Relaxed structures from a DFT study of Ti on Si's site at the Si core of the basal 90° Shockley partial in SiC (P63mc)

They can include metastable forms and reference structures, such as a clean host or a free molecule. Learned potentials proposed many of the starting structures, and made any amorphous part.

The defect in the dipole's cell (C448Si447Ti), relaxed in r2SCAN:
896
Lattice="19.5527 -20.1928 -1.5565 17.7566 20.1928 1.5522 0 0 12.3107" pbc="T T T"
Si 8.975 -2.386 -0.185
C 8.89 -5.503 -0.063
C 17.584 -17.965 -0.013
Si 19.374 -17.342 -0.008
C 19.457 -15.449 -0.01
Si 15.941 -14.795 -0.011
Si 21.245 -14.823 -0.011
C 15.971 -12.905 -0.011
C 21.285 -12.92 -0.013
Si 14.208 -12.272 -0.011
Si 19.513 -12.287 -0.012
Si 24.854 -12.309 -0.02
C 14.205 -10.399 -0.013
C 19.521 -10.395 -0.011
C 24.866 -10.398 -0.014
Si 12.428 -9.79 -0.013
Si 17.743 -9.765 -0.011
Si 23.084 -9.755 -0.012
Si 28.433 -9.761 -0.016
C 12.411 -7.916 -0.018
C 17.721 -7.872 -0.01
C 23.076 -7.844 -0.01
C 28.442 -7.832 -0.009
Si 8.883 -7.353 -0.035
Si 14.171 -7.282 -0.012
Si 19.49 -7.24 -0.009
Si 24.858 -7.198 -0.009
Si 30.235 -7.208 -0.018
C 14.13 -5.405 -0.009
C 19.436 -5.35 -0.008
C 24.829 -5.286 -0.004
C 30.262 -5.291 -0.022
Si 10.645 -4.887 -0.019
Si 5.409 -4.812 -0.021
Si 15.874 -4.748 -0.007
Si 21.201 -4.706 -0.009
Si 32.085 -4.695 -0.012
Si 26.619 -4.62 0.03
C 10.653 -3.056 -0.009
C 5.492 -2.925 -0.019
C 15.773 -2.857 0
C 21.086 -2.81 -0.012
C 32.169 -2.792 -0.017
Si 13.988 -2.254 0.003
Si 3.791 -2.238 0.011
Si 19.265 -2.197 -0.006
Si 24.641 -2.115 0.011
Si 30.38 -2.122 -0.037
C 13.784 -0.366 0.027
C 19.055 -0.312 -0.003
C 36.014 -0.304 -0.005
C 26.563 -2.686 0.089
C 4.056 -0.345 0.071
Si 5.934 0.244 0.123
Si 11.991 0.229 0.07
Si 27.167 0.539 0.367
Si 9.406 0.205 1.201
C 8.072 -3.027 1.362
Si 25.075 0.541 1.401
C 8.968 2.096 1.413
C 20.236 -17.98 1.533
C 22.122 -15.465 1.529
C 16.808 -15.432 1.528
Si 23.921 -14.85 1.522
Si 18.587 -14.807 1.528
C 13.333 -12.874 1.529
C 18.624 -12.911 1.527
C 23.954 -12.938 1.521
Si 16.858 -12.28 1.527
Si 22.179 -12.295 1.525
C 11.548 -10.412 1.527
C 16.86 -10.397 1.527
C 22.191 -10.394 1.527
C 27.54 -10.409 1.522
Si 9.772 -9.807 1.524
Si 15.084 -9.775 1.527
Si 20.409 -9.761 1.528
Si 25.761 -9.754 1.525
C 9.765 -7.942 1.511
C 15.063 -7.892 1.526
C 20.391 -7.861 1.529
C 25.762 -7.832 1.529
Si 11.529 -7.324 1.526
Si 16.824 -7.256 1.529
Si 22.167 -7.225 1.529
Si 27.549 -7.189 1.534
C 6.257 -5.455 1.515
C 11.509 -5.463 1.529
C 16.772 -5.371 1.531
C 22.119 -5.33 1.531
C 27.557 -5.269 1.546
Si 8.03 -4.876 1.457
Si 13.242 -4.787 1.529
Si 18.526 -4.725 1.531
Si 23.892 -4.675 1.533
Si 29.386 -4.659 1.532
C 2.89 -2.871 1.541
C 13.168 -2.896 1.541
C 18.412 -2.832 1.534
C 23.776 -2.78 1.535
C 29.458 -2.763 1.53
Si 6.374 -2.358 1.526
Si 11.396 -2.311 1.526
Si 16.61 -2.216 1.541
Si 21.938 -2.174 1.532
Si 33.119 -2.176 1.526
C 21.692 -0.292 1.53
C 33.361 -0.282 1.5
Si 19.892 0.329 1.54
Si 35.164 0.336 1.524
Si 29.935 0.366 1.503
C 14.38 2.178 1.549
C 19.72 2.221 1.541
C 30.134 2.228 1.458
C 24.885 2.391 1.537
Si 5.184 2.797 1.544
Si 10.752 2.757 1.515
Si 16.151 2.822 1.545
Si 21.463 2.866 1.538
Si 31.872 2.888 1.534
C 5.25 4.698 1.535
C 10.688 4.66 1.53
C 16.066 4.712 1.542
C 21.392 4.75 1.544
C 31.921 4.778 1.543
Si 7.057 5.308 1.508
Si 12.469 5.316 1.539
Si 17.836 5.355 1.542
Si 23.143 5.405 1.55
Si 28.419 5.465 1.544
C 7.078 7.23 1.526
C 12.443 7.226 1.54
C 17.797 7.251 1.543
C 23.116 7.284 1.547
C 28.42 7.331 1.536
Si 10.654 7.854 1.537
Si 16.012 7.87 1.542
Si 21.34 7.888 1.544
Si 26.647 7.92 1.547
C 10.658 9.772 1.541
C 16.006 9.764 1.543
C 21.327 9.766 1.542
C 26.641 9.78 1.538
Si 14.229 10.401 1.543
Si 19.557 10.396 1.543
Si 24.866 10.385 1.54
C 14.252 12.307 1.546
C 19.572 12.287 1.544
C 24.865 12.252 1.535
Si 16.041 12.929 1.546
Si 21.347 12.899 1.542
C 16.097 14.823 1.549
C 21.39 14.781 1.543
Si 17.893 15.449 1.549
Si 27.662 -2.097 1.603
C 11.155 -0.421 1.592
C 1.347 -0.317 1.551
C 16.391 -0.331 1.558
Si 3.154 0.303 1.568
Si 14.569 0.285 1.582
C 3.356 2.195 1.551
Si 26.634 2.999 1.582
C 26.657 4.853 1.57
C 18.007 17.346 1.555
Si 16.259 17.993 1.552
C 28.159 -0.247 1.725
C 6.746 -0.522 1.758
C 8.278 -0.526 2.471
Si 8.809 -2.357 2.905
Si 8.882 -7.339 3.045
C 8.879 -5.479 3.02
Si 10.618 -4.831 3.049
Si 24.684 -2.117 3.043
C 30.819 -0.256 3.014
C 24.414 -0.233 3.001
Si 22.553 0.362 3.049
Si 7.942 2.719 2.971
C 7.955 4.642 3.026
C 17.581 -17.964 3.067
Si 19.371 -17.34 3.069
C 19.455 -15.447 3.068
Si 15.955 -14.779 3.07
Si 21.243 -14.822 3.066
C 15.979 -12.895 3.069
C 21.283 -12.919 3.065
Si 14.211 -12.273 3.07
Si 19.512 -12.287 3.067
Si 24.856 -12.311 3.058
C 14.207 -10.401 3.068
C 19.521 -10.395 3.067
C 24.867 -10.399 3.063
Si 12.431 -9.795 3.065
Si 17.742 -9.766 3.067
Si 23.085 -9.756 3.066
Si 28.433 -9.761 3.064
C 12.418 -7.926 3.06
C 17.72 -7.873 3.068
C 23.077 -7.844 3.068
C 28.442 -7.831 3.073
Si 14.173 -7.283 3.063
Si 19.489 -7.241 3.068
Si 24.859 -7.199 3.068
Si 30.235 -7.208 3.075
C 14.133 -5.406 3.064
C 19.435 -5.352 3.07
C 24.832 -5.289 3.068
C 30.264 -5.292 3.083
Si 5.41 -4.817 3.065
Si 15.874 -4.746 3.07
Si 21.199 -4.707 3.07
Si 32.09 -4.7 3.074
Si 26.623 -4.621 3.075
C 5.497 -2.94 3.073
C 10.575 -2.936 3.056
C 15.77 -2.853 3.077
C 21.08 -2.815 3.07
C 32.186 -2.806 3.078
C 26.574 -2.688 3.077
Si 3.786 -2.248 3.08
Si 13.979 -2.248 3.085
Si 19.263 -2.199 3.073
Si 30.416 -2.119 3.07
C 13.699 -0.366 3.139
C 3.974 -0.349 3.11
C 19.045 -0.315 3.072
C 36.003 -0.302 3.075
Si 5.767 0.241 3.146
Si 0.506 0.321 3.094
Si 17.245 0.311 3.085
Si 32.565 0.359 3.052
C 6.07 2.132 3.067
C 11.662 2.12 3.086
C 17.067 2.204 3.081
C 22.347 2.248 3.081
C 27.39 2.335 3.134
C 32.713 2.255 3.079
Si 2.49 2.831 3.093
Si 13.452 2.782 3.089
Si 18.822 2.844 3.078
Si 24.063 2.931 3.1
Ti 29.275 2.948 3.102
Si 34.491 2.871 3.077
C 13.376 4.681 3.08
C 18.738 4.731 3.08
C 24.027 4.803 3.101
C 29.293 4.937 3.09
Si 9.759 5.279 3.064
Si 15.156 5.335 3.082
Si 20.497 5.374 3.082
Si 25.779 5.447 3.107
Si 31.075 5.443 3.084
C 9.758 7.208 3.075
C 15.121 7.239 3.081
C 20.461 7.263 3.082
C 25.768 7.314 3.092
Si 7.978 7.863 3.069
Si 13.333 7.86 3.081
Si 18.682 7.878 3.081
Si 23.992 7.905 3.086
Si 29.308 7.913 3.084
C 13.332 9.766 3.083
C 18.671 9.765 3.082
C 23.982 9.772 3.08
Si 11.553 10.418 3.081
Si 16.898 10.399 3.082
Si 22.21 10.391 3.081
C 11.569 12.342 3.084
C 16.919 12.297 3.084
C 22.216 12.271 3.08
Si 13.368 12.949 3.084
Si 18.7 12.918 3.084
Si 23.99 12.87 3.073
C 13.414 14.848 3.085
C 18.754 14.808 3.087
Si 20.54 15.428 3.084
Si 15.224 15.466 3.087
C 15.331 17.365 3.088
Si 18.913 17.979 3.095
Si 11.82 0.22 3.187
Si 27.864 0.569 3.42
Si 8.34 0.214 4.293
C 8.058 -3.006 4.496
Si 29.978 0.54 4.473
C 8.796 2.082 4.502
C 20.235 -17.978 4.607
Si 22.041 -17.358 4.611
C 22.121 -15.463 4.604
C 16.81 -15.433 4.608
Si 18.588 -14.808 4.608
Si 23.921 -14.848 4.597
C 13.321 -12.887 4.608
C 18.625 -12.912 4.607
C 23.954 -12.937 4.597
Si 16.858 -12.28 4.608
Si 22.179 -12.294 4.602
C 11.55 -10.407 4.605
C 16.86 -10.396 4.608
C 22.191 -10.393 4.604
C 27.539 -10.41 4.599
Si 9.773 -9.806 4.599
Si 15.085 -9.773 4.606
Si 20.409 -9.76 4.606
Si 25.761 -9.754 4.603
C 9.765 -7.944 4.584
C 15.062 -7.889 4.605
C 20.393 -7.859 4.607
C 25.761 -7.83 4.607
Si 11.528 -7.322 4.59
Si 16.824 -7.255 4.607
Si 22.17 -7.222 4.607
Si 27.544 -7.18 4.612
C 6.258 -5.461 4.597
C 11.507 -5.458 4.582
C 16.772 -5.37 4.609
C 22.126 -5.324 4.608
C 27.535 -5.245 4.625
Si 8.021 -4.867 4.556
Si 13.248 -4.798 4.603
Si 18.526 -4.726 4.609
Si 23.904 -4.668 4.606
Si 29.34 -4.609 4.608
C 2.893 -2.865 4.621
C 13.182 -2.918 4.613
C 18.411 -2.833 4.612
C 23.81 -2.765 4.597
C 29.34 -2.636 4.604
Si 11.415 -2.364 4.626
Si 6.378 -2.298 4.609
Si 16.611 -2.217 4.616
Si 21.95 -2.172 4.602
Si 33.13 -2.176 4.609
C 1.362 -0.317 4.641
C 16.404 -0.331 4.623
C 21.693 -0.292 4.579
C 33.362 -0.283 4.607
Si 14.594 0.287 4.64
Si 19.89 0.328 4.601
Si 35.162 0.338 4.618
Si 25.123 0.392 4.599
C 3.37 2.189 4.635
C 14.396 2.18 4.623
C 19.716 2.22 4.616
C 24.933 2.288 4.646
Si 10.683 2.685 4.598
Si 5.204 2.783 4.628
Si 16.159 2.825 4.62
Si 21.457 2.866 4.617
Si 31.921 2.943 4.636
C 10.655 4.62 4.61
C 5.257 4.688 4.615
C 16.07 4.714 4.619
C 21.39 4.752 4.621
C 31.945 4.813 4.623
Si 7.064 5.295 4.588
Si 12.451 5.296 4.616
Si 17.838 5.357 4.619
Si 23.137 5.418 4.627
Si 28.418 5.457 4.643
C 7.081 7.223 4.604
C 12.435 7.215 4.617
C 17.798 7.252 4.62
C 23.112 7.292 4.624
C 28.419 7.327 4.634
Si 10.652 7.854 4.614
Si 16.013 7.87 4.62
Si 21.337 7.891 4.622
Si 26.647 7.919 4.629
C 10.658 9.772 4.618
C 16.007 9.765 4.621
C 21.326 9.768 4.62
C 26.641 9.778 4.617
Si 14.23 10.403 4.62
Si 19.556 10.397 4.621
Si 24.867 10.387 4.617
C 14.252 12.31 4.623
C 19.571 12.287 4.622
C 24.866 12.257 4.612
Si 16.041 12.93 4.623
Si 21.346 12.898 4.62
C 16.097 14.824 4.625
C 21.389 14.779 4.621
Si 17.893 15.451 4.626
C 18.005 17.349 4.632
Si 16.255 17.994 4.63
Si 27.385 -2.067 4.673
C 6.595 -0.402 4.688
Si 3.182 0.298 4.667
C 30.208 2.357 4.741
Si 26.642 2.975 4.686
C 26.655 4.835 4.652
C 11.025 -0.534 4.836
C 26.912 -0.232 4.8
C 9.483 -0.554 5.512
Si 8.975 -2.386 5.97
C 17.592 -17.966 6.147
Si 19.379 -17.342 6.149
C 19.459 -15.448 6.146
Si 15.941 -14.795 6.146
Si 21.246 -14.823 6.145
C 15.97 -12.905 6.145
C 21.285 -12.92 6.143
Si 14.206 -12.274 6.145
Si 19.514 -12.287 6.144
Si 24.854 -12.309 6.135
C 14.205 -10.401 6.144
C 19.521 -10.395 6.144
C 24.866 -10.398 6.141
Si 12.429 -9.788 6.143
Si 17.743 -9.765 6.145
Si 23.084 -9.755 6.143
Si 28.433 -9.761 6.139
C 12.412 -7.915 6.137
C 17.721 -7.872 6.145
C 23.076 -7.844 6.146
C 28.442 -7.832 6.146
Si 8.883 -7.352 6.12
Si 14.171 -7.282 6.144
Si 19.49 -7.24 6.146
Si 24.858 -7.198 6.146
Si 30.235 -7.208 6.138
C 8.89 -5.503 6.092
C 14.13 -5.405 6.147
C 19.436 -5.35 6.147
C 30.262 -5.291 6.134
Si 10.645 -4.887 6.136
Si 5.409 -4.812 6.134
Si 15.874 -4.748 6.149
Si 21.201 -4.706 6.146
Si 32.083 -4.692 6.144
C 10.653 -3.056 6.146
C 5.492 -2.925 6.136
C 21.086 -2.81 6.143
C 32.166 -2.787 6.139
Si 19.265 -2.197 6.149
Si 30.376 -2.116 6.128
C 24.237 -0.261 6.101
C 36.014 -0.304 6.15
C 30.637 -0.228 6.081
Si 22.49 0.351 6.128
Si 32.501 0.372 6.126
C 11.688 2.121 6.141
Si 7.954 2.723 6.09
C 7.958 4.646 6.125
Si 9.759 5.283 6.144
Si 7.978 7.863 6.146
C 24.829 -5.286 6.151
Si 26.619 -4.619 6.186
C 15.773 -2.857 6.156
C 26.565 -2.684 6.245
Si 13.988 -2.254 6.158
Si 3.791 -2.238 6.166
Si 24.642 -2.116 6.166
C 13.784 -0.366 6.182
C 4.057 -0.345 6.226
C 19.054 -0.312 6.152
Si 11.99 0.229 6.226
Si 0.502 0.323 6.167
Si 17.24 0.311 6.165
C 6.101 2.141 6.183
C 17.065 2.204 6.162
C 22.334 2.246 6.155
C 32.726 2.256 6.169
C 27.513 2.355 6.228
Si 13.464 2.794 6.152
Si 18.821 2.841 6.158
Si 24.05 2.937 6.162
Si 29.27 2.948 6.207
Si 34.498 2.868 6.165
C 13.381 4.688 6.155
C 18.738 4.729 6.159
C 24.021 4.805 6.161
C 29.291 4.822 6.177
Si 15.158 5.338 6.156
Si 20.497 5.373 6.16
Si 25.776 5.445 6.184
Si 31.063 5.427 6.163
C 9.759 7.211 6.152
C 15.123 7.24 6.158
C 20.461 7.263 6.16
C 25.765 7.312 6.169
Si 13.334 7.859 6.155
Si 18.681 7.878 6.16
Si 23.99 7.905 6.164
Si 29.309 7.925 6.164
C 13.333 9.764 6.158
C 18.671 9.765 6.16
C 23.982 9.771 6.157
Si 11.555 10.413 6.158
Si 16.898 10.399 6.16
Si 22.21 10.391 6.159
C 11.575 12.33 6.162
C 16.919 12.298 6.162
C 22.216 12.271 6.158
Si 13.37 12.947 6.164
Si 18.7 12.919 6.161
Si 23.991 12.867 6.153
C 13.419 14.846 6.167
C 18.754 14.809 6.164
Si 20.54 15.43 6.163
Si 15.226 15.465 6.166
C 15.337 17.364 6.169
Si 18.915 17.98 6.175
Si 5.934 0.244 6.278
Si 27.173 0.538 6.53
Si 9.406 0.204 7.356
C 8.072 -3.027 7.518
Si 8.03 -4.876 7.612
Si 25.078 0.535 7.559
C 8.968 2.096 7.568
C 20.24 -17.98 7.689
C 22.123 -15.465 7.685
C 16.809 -15.433 7.683
Si 23.922 -14.85 7.677
Si 18.587 -14.808 7.683
C 13.325 -12.882 7.685
C 18.624 -12.912 7.683
C 23.955 -12.938 7.677
Si 16.857 -12.281 7.683
Si 22.18 -12.294 7.681
C 11.549 -10.409 7.683
C 16.86 -10.398 7.683
C 22.192 -10.394 7.682
C 27.54 -10.409 7.677
Si 9.772 -9.806 7.679
Si 15.085 -9.776 7.683
Si 20.409 -9.761 7.684
Si 25.76 -9.754 7.68
C 9.765 -7.942 7.667
C 15.063 -7.893 7.681
C 20.391 -7.861 7.685
C 25.762 -7.832 7.684
Si 11.529 -7.324 7.681
Si 16.824 -7.256 7.684
Si 22.167 -7.225 7.685
Si 27.549 -7.189 7.689
C 6.257 -5.455 7.671
C 11.509 -5.463 7.684
C 16.772 -5.371 7.687
C 22.119 -5.33 7.686
C 27.557 -5.269 7.701
Si 13.242 -4.786 7.685
Si 18.526 -4.726 7.687
Si 23.892 -4.676 7.688
Si 29.385 -4.659 7.688
C 2.89 -2.871 7.697
C 13.168 -2.896 7.697
C 18.412 -2.833 7.689
C 23.775 -2.781 7.69
C 29.455 -2.764 7.688
Si 6.374 -2.358 7.681
Si 11.396 -2.311 7.681
Si 16.61 -2.216 7.696
Si 21.938 -2.175 7.687
Si 33.12 -2.176 7.682
C 11.155 -0.421 7.747
C 1.347 -0.317 7.706
C 16.391 -0.331 7.713
C 21.692 -0.293 7.684
C 33.363 -0.283 7.656
Si 3.155 0.303 7.723
Si 14.569 0.285 7.738
Si 19.892 0.329 7.694
Si 35.166 0.336 7.68
Si 29.927 0.392 7.683
C 3.357 2.195 7.706
C 14.38 2.178 7.705
C 19.718 2.221 7.698
C 30.086 2.286 7.733
C 24.906 2.387 7.707
Si 5.184 2.797 7.699
Si 10.752 2.757 7.67
Si 16.151 2.822 7.7
Si 21.461 2.866 7.696
Si 31.864 2.892 7.704
C 5.25 4.698 7.691
C 10.688 4.66 7.686
C 16.065 4.712 7.697
C 21.391 4.751 7.701
C 26.661 4.849 7.73
C 31.922 4.779 7.7
Si 7.057 5.308 7.663
Si 12.469 5.316 7.694
Si 17.835 5.356 7.697
Si 23.141 5.406 7.707
Si 28.423 5.461 7.709
C 7.078 7.23 7.682
C 12.443 7.226 7.695
C 17.796 7.251 7.698
C 23.115 7.285 7.703
C 28.424 7.325 7.701
Si 10.654 7.854 7.692
Si 16.012 7.87 7.698
Si 21.339 7.889 7.7
Si 26.648 7.918 7.705
C 10.658 9.772 7.696
C 16.006 9.764 7.699
C 21.327 9.766 7.698
C 26.643 9.778 7.694
Si 14.229 10.401 7.699
Si 19.557 10.397 7.698
Si 24.866 10.385 7.695
C 14.252 12.308 7.701
C 19.572 12.287 7.699
C 24.866 12.252 7.69
Si 16.041 12.929 7.701
Si 21.347 12.899 7.697
C 16.097 14.823 7.704
C 21.39 14.781 7.698
Si 17.893 15.45 7.704
C 18.007 17.346 7.71
Si 16.258 17.994 7.707
Si 27.662 -2.095 7.763
Si 26.657 2.993 7.759
C 6.746 -0.522 7.914
C 28.156 -0.241 7.895
C 8.278 -0.526 8.626
Si 8.809 -2.357 9.061
Si 7.942 2.72 9.127
C 17.585 -17.965 9.22
Si 19.373 -17.341 9.224
C 19.455 -15.448 9.223
Si 15.951 -14.782 9.223
Si 21.244 -14.822 9.222
C 15.977 -12.897 9.223
C 21.283 -12.92 9.22
Si 14.208 -12.277 9.225
Si 19.512 -12.287 9.222
Si 24.856 -12.311 9.213
C 14.207 -10.404 9.223
C 19.521 -10.395 9.222
C 24.867 -10.399 9.219
Si 12.432 -9.793 9.22
Si 17.742 -9.766 9.223
Si 23.085 -9.756 9.221
Si 28.433 -9.761 9.219
C 12.418 -7.925 9.215
C 17.72 -7.874 9.223
C 23.076 -7.845 9.223
C 28.442 -7.832 9.229
Si 8.883 -7.339 9.201
Si 14.173 -7.283 9.219
Si 19.489 -7.241 9.224
Si 24.859 -7.2 9.223
Si 30.235 -7.208 9.23
C 8.879 -5.479 9.175
C 14.133 -5.406 9.219
C 19.434 -5.352 9.226
C 24.832 -5.289 9.224
C 30.264 -5.292 9.238
Si 5.41 -4.817 9.22
Si 10.618 -4.831 9.205
Si 15.874 -4.746 9.226
Si 21.199 -4.708 9.225
Si 32.089 -4.7 9.229
Si 26.622 -4.622 9.23
C 5.497 -2.94 9.228
C 10.575 -2.936 9.211
C 15.77 -2.853 9.233
C 21.079 -2.816 9.225
C 32.185 -2.806 9.233
C 26.571 -2.689 9.233
Si 3.787 -2.248 9.236
Si 13.979 -2.247 9.24
Si 19.262 -2.199 9.229
Si 24.682 -2.12 9.199
Si 30.415 -2.117 9.224
C 19.044 -0.315 9.227
C 30.823 -0.255 9.167
C 36.005 -0.303 9.23
C 24.408 -0.237 9.155
Si 0.508 0.321 9.249
Si 17.245 0.311 9.24
Si 22.551 0.36 9.203
Si 32.567 0.358 9.207
C 6.07 2.132 9.222
C 11.661 2.12 9.241
C 17.066 2.204 9.237
C 22.349 2.247 9.235
C 32.718 2.252 9.234
Si 2.493 2.831 9.248
Si 13.452 2.782 9.244
Si 18.819 2.844 9.233
Si 34.492 2.87 9.233
C 7.955 4.642 9.181
C 13.376 4.681 9.235
C 18.737 4.731 9.235
C 29.298 4.851 9.241
Si 9.759 5.279 9.22
Si 15.155 5.335 9.237
Si 20.495 5.375 9.237
Si 31.069 5.436 9.239
C 9.758 7.208 9.23
C 15.121 7.239 9.237
C 20.46 7.264 9.237
C 25.766 7.313 9.247
Si 7.978 7.863 9.224
Si 13.332 7.86 9.236
Si 18.681 7.879 9.237
Si 23.991 7.906 9.241
Si 29.309 7.92 9.239
C 13.332 9.766 9.238
C 18.671 9.766 9.237
C 23.982 9.772 9.235
Si 11.553 10.418 9.236
Si 16.898 10.399 9.237
Si 22.21 10.392 9.236
C 11.569 12.342 9.24
C 16.919 12.297 9.239
C 22.216 12.271 9.235
Si 13.367 12.949 9.239
Si 18.7 12.918 9.239
Si 23.99 12.869 9.229
C 13.413 14.849 9.24
C 18.755 14.808 9.242
Si 20.54 15.428 9.24
Si 15.224 15.466 9.242
C 15.331 17.364 9.244
Si 18.913 17.979 9.25
C 13.699 -0.366 9.295
C 3.974 -0.349 9.265
Si 5.767 0.241 9.301
Si 11.82 0.22 9.342
C 27.524 2.377 9.303
Si 24.065 2.931 9.255
Si 29.276 2.999 9.251
C 24.026 4.803 9.255
Si 25.778 5.447 9.263
Si 27.875 0.564 9.599
Si 8.34 0.214 10.448
Si 29.973 0.535 10.623
C 9.765 -7.944 10.739
Si 11.528 -7.322 10.745
C 11.507 -5.458 10.737
Si 8.021 -4.867 10.711
C 8.058 -3.006 10.651
C 21.691 -0.293 10.734
C 8.796 2.082 10.658
Si 7.064 5.295 10.743
C 20.235 -17.978 10.763
Si 22.041 -17.359 10.766
C 22.121 -15.463 10.759
C 16.808 -15.435 10.761
Si 18.586 -14.809 10.763
Si 23.921 -14.849 10.752
C 13.321 -12.889 10.764
C 18.624 -12.912 10.761
C 23.954 -12.937 10.752
Si 16.858 -12.281 10.762
Si 22.179 -12.294 10.758
C 11.55 -10.407 10.758
C 16.86 -10.397 10.762
C 22.191 -10.394 10.76
C 27.539 -10.41 10.755
Si 9.773 -9.807 10.754
Si 15.084 -9.773 10.76
Si 20.409 -9.76 10.761
Si 25.761 -9.754 10.758
C 15.062 -7.89 10.759
C 20.393 -7.859 10.762
C 25.761 -7.83 10.763
Si 16.824 -7.255 10.762
Si 22.17 -7.222 10.762
Si 27.544 -7.18 10.768
C 6.257 -5.461 10.752
C 16.772 -5.37 10.764
C 22.125 -5.325 10.763
C 27.534 -5.246 10.78
Si 13.248 -4.798 10.759
Si 18.526 -4.726 10.765
Si 23.903 -4.669 10.761
Si 29.339 -4.609 10.762
C 2.893 -2.865 10.776
C 13.182 -2.918 10.768
C 18.411 -2.833 10.768
C 23.809 -2.766 10.753
C 29.337 -2.639 10.756
Si 11.415 -2.364 10.781
Si 6.377 -2.298 10.764
Si 16.611 -2.217 10.772
Si 21.949 -2.172 10.757
Si 33.131 -2.178 10.763
Si 27.379 -2.066 10.827
C 6.595 -0.402 10.843
C 1.362 -0.317 10.797
C 16.404 -0.331 10.779
C 33.367 -0.286 10.76
Si 3.182 0.298 10.822
Si 14.594 0.287 10.795
Si 19.889 0.328 10.756
Si 35.164 0.336 10.772
Si 25.115 0.388 10.753
C 3.371 2.189 10.791
C 14.396 2.18 10.778
C 19.713 2.22 10.77
C 24.951 2.286 10.785
C 30.144 2.387 10.764
Si 10.683 2.685 10.754
Si 5.204 2.783 10.783
Si 16.159 2.825 10.776
Si 21.454 2.866 10.769
Si 31.896 2.935 10.772
Si 26.662 2.975 10.827
C 10.655 4.62 10.765
C 5.257 4.688 10.771
C 16.07 4.714 10.775
C 21.388 4.752 10.775
C 26.659 4.835 10.804
C 31.941 4.807 10.776
Si 12.451 5.296 10.771
Si 17.838 5.357 10.775
Si 23.134 5.42 10.78
Si 28.423 5.449 10.788
C 7.081 7.222 10.759
C 12.435 7.215 10.773
C 17.798 7.252 10.776
C 23.111 7.293 10.779
C 28.424 7.317 10.779
Si 10.652 7.854 10.769
Si 16.013 7.87 10.775
Si 21.336 7.892 10.777
Si 26.649 7.916 10.782
C 10.658 9.772 10.773
C 16.007 9.765 10.776
C 21.326 9.768 10.775
C 26.643 9.776 10.771
Si 14.23 10.403 10.776
Si 19.556 10.397 10.776
Si 24.867 10.386 10.773
C 14.252 12.31 10.777
C 19.571 12.287 10.777
C 24.867 12.256 10.767
Si 16.041 12.93 10.778
Si 21.346 12.898 10.775
C 16.097 14.824 10.78
C 21.389 14.779 10.777
Si 17.893 15.451 10.781
C 18.006 17.349 10.787
Si 16.256 17.993 10.785
C 11.025 -0.534 10.991
C 26.891 -0.233 10.952
C 9.483 -0.554 11.668
C 30.651 -0.242 12.218
Si 7.954 2.723 12.246
C 24.231 -0.26 12.258
Si 0.502 0.323 12.323
Si 17.24 0.311 12.321
Si 22.486 0.351 12.283
Si 32.501 0.367 12.276
C 6.101 2.141 12.339
C 11.688 2.121 12.297
C 17.065 2.204 12.317
C 22.333 2.246 12.302
C 32.717 2.254 12.303
Si 13.464 2.794 12.308
Si 18.821 2.841 12.313
Si 24.049 2.938 12.3
Si 29.269 2.941 12.31
Si 34.492 2.867 12.31
C 7.958 4.645 12.281
C 13.381 4.688 12.311
C 18.738 4.729 12.314
C 24.021 4.806 12.311
C 29.292 4.817 12.324
Si 9.759 5.283 12.299
Si 15.159 5.338 12.312
Si 20.497 5.373 12.315
Si 25.775 5.447 12.333
Si 31.062 5.424 12.316
C 9.759 7.211 12.307
C 15.123 7.24 12.313
C 20.461 7.263 12.316
C 25.765 7.313 12.321
Si 7.978 7.863 12.302
Si 13.334 7.859 12.311
Si 18.681 7.878 12.315
Si 23.99 7.905 12.317
Si 29.309 7.924 12.314
C 13.334 9.764 12.313
C 18.671 9.765 12.315
C 23.982 9.772 12.312
Si 11.555 10.413 12.313
Si 16.898 10.399 12.315
Si 22.21 10.391 12.314
C 11.575 12.33 12.317
C 16.919 12.297 12.317
C 22.216 12.271 12.313
Si 13.37 12.946 12.319
Si 18.7 12.919 12.317
Si 23.991 12.867 12.308
C 13.42 14.844 12.322
C 18.754 14.809 12.319
Si 20.54 15.43 12.318
Si 15.227 15.464 12.321
C 15.338 17.362 12.324
Si 18.915 17.98 12.33
C 27.509 2.356 12.377
